Relaxed structures from a DFT study of the gas-phase silylation Ta((CH3)3CN)(N(CH3)2)3 + Si2H6 → Ta((CH3)3CN)(N(CH3)2)2(SiH3) + SiH3N(CH3)2

They can include metastable forms and fragments. Learned potentials proposed many of the starting structures.

A free molecule (8 C, 24 H, 3 N, 1 Si and 1 Ta atoms, singlet), relaxed in ωB97X-D3(BJ):
37
pbc="F F F"
Ta 0.602 -0.338 -0.414
C -1.417 1.655 2.404
H -2.194 2.281 2.872
H -1.395 0.683 2.921
H -0.443 2.148 2.548
C -1.698 1.458 0.907
C -1.669 2.811 0.182
H -0.683 3.287 0.303
H -1.849 2.671 -0.895
H -2.44 3.49 0.583
C -3.064 0.784 0.712
H -3.872 1.396 1.145
H -3.271 0.647 -0.361
H -3.076 -0.205 1.198
N -0.672 0.619 0.339
C 3.193 -1.499 0.496
H 3.104 -1.818 -0.556
H 3.254 -2.411 1.12
H 4.153 -0.958 0.585
N 2.076 -0.651 0.884
C 2.199 -0.174 2.251
H 1.334 0.448 2.513
H 2.253 -1.018 2.965
H 3.117 0.43 2.377
C 0.71 -2.738 -2.148
H 0.651 -3.768 -1.747
H 0.484 -2.777 -3.229
H 1.756 -2.4 -2.058
N -0.194 -1.831 -1.457
C -1.588 -2.202 -1.628
H -1.874 -2.186 -2.696
H -1.78 -3.222 -1.245
H -2.234 -1.5 -1.085
Si 1.484 1.427 -2.154
H 0.431 1.866 -3.121
H 2.617 0.927 -3.003
H 1.997 2.672 -1.506

The products' complex (10 C, 33 H, 4 N, 2 Si and 1 Ta atoms, singlet), relaxed in ωB97X-D3(BJ):
50
pbc="F F F"
Ta 0.596 -0.237 -0.039
C -1.596 2.977 1.274
H -0.585 3.33 1.528
H -1.809 3.275 0.237
H -2.32 3.482 1.935
C -1.68 1.451 1.429
C -3.087 0.956 1.057
H -3.144 -0.14 1.159
H -3.341 1.222 0.021
H -3.847 1.402 1.72
C -1.388 1.055 2.886
H -1.407 -0.041 2.993
H -0.396 1.409 3.196
H -2.14 1.486 3.567
N -0.698 0.828 0.569
C -0.76 -2.978 0.681
H -0.292 -3.718 1.359
H -1.433 -3.537 -0.001
H -1.381 -2.306 1.292
N 0.231 -2.216 -0.042
C 1.114 -3.021 -0.854
H 1.652 -3.782 -0.254
H 0.583 -3.557 -1.667
H 1.89 -2.39 -1.333
C 2.997 -1.131 1.571
H 3.054 -1.485 2.619
H 2.794 -2.007 0.939
H 3.993 -0.737 1.292
N 1.961 -0.125 1.422
C 2.216 1.026 2.267
H 3.219 1.451 2.071
H 1.478 1.814 2.073
H 2.171 0.751 3.338
C -1.674 -1.002 -2.13
H -1.401 -2.064 -2.084
H -2.312 -0.836 -3.017
H -2.239 -0.749 -1.224
N -0.444 -0.18 -2.196
C 0.372 -0.625 -3.344
H 1.254 0.018 -3.454
H 0.706 -1.66 -3.186
H -0.21 -0.587 -4.28
Si 2.497 1.181 -1.237
H 2.411 1.686 -2.649
H 3.773 0.383 -1.23
H 2.81 2.403 -0.432
Si -0.921 1.542 -2.366
H 0.08 2.523 -1.921
H -1.12 1.715 -3.837
H -2.227 1.741 -1.717
